Relaxed structures: R-3m GeSb2Te4(0001) on I4/mcm KInTe2(110)

3 cells of GeSb2Te4(0001) on 1 of KInTe2(110), with [1-100] along [1-1-1]; the film is strained by −0.6% and −4.6% in the plane and +2.8% along its normal. The learned potential PET-MAD placed the film on the substrate, for up to three pairs of terminations. DFT then relaxed up to 6 Å on each side of the interface, with the rest of the substrate held and the rest of the film rigid, and the same atoms of each slab alone.

The interface (6 Ge, 8 In, 8 K, 12 Sb and 40 Te atoms), relaxed in r2SCAN+rVV10:
74
Lattice="7.1144 0 0 -3.3325 6.2857 0 0 0 64.8" pbc="T T F"
K 2.844 4.709 6.533
Te 4.513 1.57 7.003
In 3.546 0.027 9.193
In -1.644 3.112 9.197
Te 1.112 3.625 9.232
Te -2.544 5.8 9.233
Te 4.505 1.569 11.348
K 0.945 1.571 12.255
K 2.836 4.714 12.255
Te -0.721 4.714 13.15
In 3.557 0 15.303
Te 6.348 0.461 15.303
Te 2.657 2.682 15.303
In -1.666 3.143 15.303
Te -0.721 4.714 17.457
K 0.945 1.571 18.351
K 2.836 4.714 18.351
Te 4.503 1.571 19.246
In 3.557 0 21.399
In -1.666 3.143 21.399
Te 1.125 3.604 21.399
Te -2.566 5.824 21.399
Te 4.503 1.571 23.553
K 0.945 1.571 24.448
K 2.836 4.714 24.448
Te -0.722 4.713 25.351
Te 6.336 0.477 27.468
Te 2.676 2.671 27.498
In 5.437 3.161 27.505
In 0.243 6.276 27.49
Te -0.689 4.713 29.68
K 0.951 1.488 30.197
Te 3.341 1.041 33.081
Te -0.167 3.126 33.126
Te 3.466 5.221 33.067
Sb 0.931 1.005 34.834
Sb 4.55 3.099 34.848
Sb 1.109 5.204 34.84
Te 5.656 0.966 36.884
Te 2.168 3.06 36.894
Te -1.306 5.146 36.921
Ge 3.258 0.922 38.61
Ge -0.225 3.017 38.61
Ge 3.407 5.113 38.61
Te 0.881 0.913 40.34
Te 4.514 3.008 40.34
Te 1.031 5.103 40.34
Sb 5.617 0.903 42.403
Sb 2.134 2.998 42.403
Sb -1.348 5.093 42.403
Te 3.235 0.885 44.149
Te -0.247 2.98 44.149
Te 3.385 5.075 44.149
Te 0.913 0.962 47.208
Te 4.545 3.057 47.208
Te 1.063 5.153 47.208
Sb 5.644 0.947 48.956
Sb 2.162 3.042 48.956
Sb -1.32 5.137 48.956
Te 3.266 0.934 51.018
Te -0.217 3.029 51.018
Te 3.416 5.125 51.018
Ge 0.886 0.922 52.747
Ge 4.518 3.017 52.747
Ge 1.036 5.113 52.747
Te 5.605 0.883 54.445
Te 2.122 2.978 54.445
Te -1.36 5.073 54.445
Sb 3.215 0.849 56.512
Sb -0.267 2.945 56.512
Sb 3.365 5.04 56.512
Te 0.824 0.817 58.258
Te 4.456 2.912 58.258
Te 0.974 5.008 58.258

The strained slab of R-3m GeSb2Te4(0001) alone (6 Ge, 12 Sb and 24 Te atoms), relaxed in r2SCAN+rVV10:
42
Lattice="7.1144 0 0 -3.3325 6.2857 0 0 0 38.4" pbc="T T F"
Te 3.326 1.033 6.624
Te -0.155 3.129 6.622
Te 3.478 5.225 6.622
Sb 0.939 1.004 8.368
Sb 4.572 3.099 8.368
Sb 1.09 5.193 8.368
Te 5.657 0.973 10.435
Te 2.174 3.066 10.434
Te -1.306 5.163 10.433
Ge 3.258 0.925 12.13
Ge -0.224 3.02 12.13
Ge 3.408 5.115 12.13
Te 0.882 0.916 13.861
Te 4.514 3.011 13.861
Te 1.032 5.106 13.861
Sb 5.617 0.906 15.923
Sb 2.135 3.001 15.923
Sb -1.348 5.096 15.923
Te 3.236 0.888 17.669
Te -0.247 2.983 17.669
Te 3.385 5.078 17.669
Te 0.913 0.965 20.729
Te 4.545 3.06 20.729
Te 1.063 5.155 20.729
Sb 5.645 0.95 22.476
Sb 2.162 3.045 22.476
Sb -1.32 5.14 22.476
Te 3.266 0.937 24.539
Te -0.216 3.032 24.539
Te 3.416 5.127 24.539
Ge 0.887 0.925 26.268
Ge 4.519 3.02 26.268
Ge 1.036 5.115 26.268
Te 5.605 0.885 27.965
Te 2.123 2.981 27.965
Te -1.36 5.076 27.965
Sb 3.216 0.852 30.032
Sb -0.267 2.947 30.032
Sb 3.366 5.043 30.032
Te 0.825 0.82 31.778
Te 4.457 2.915 31.778
Te 0.975 5.011 31.778
